Relaxed crystal structures

ZnPd3O6 (Cmmm), relaxed in r2SCAN:
{"group": "Cmmm", "cell": {"a": 7.117, "b": 9.905, "c": 3.112}, "sites": [["Pd", "2a", 0, 0, 0], ["Pd", "4f", 0.25, 0.25, 0.5], ["Zn", "2b", 0.5, 0, 0], ["O", "8p", 0.2085, 0.1269, 0], ["O", "4j", 0, 0.35, 0.5]]}

Zn3PdO4 (P42/mmc), relaxed in r2SCAN:
{"group": "P4_2/mmc", "cell": {"a": 3.18, "c": 19.012}, "sites": [["Pd", "2a", 0, 0, 0], ["Zn", "4h", 0.5, 0.5, 0.1279], ["Zn", "2e", 0, 0, 0.25], ["O", "4i", 0, 0.5, 0.069], ["O", "4i", 0, 0.5, 0.311]]}
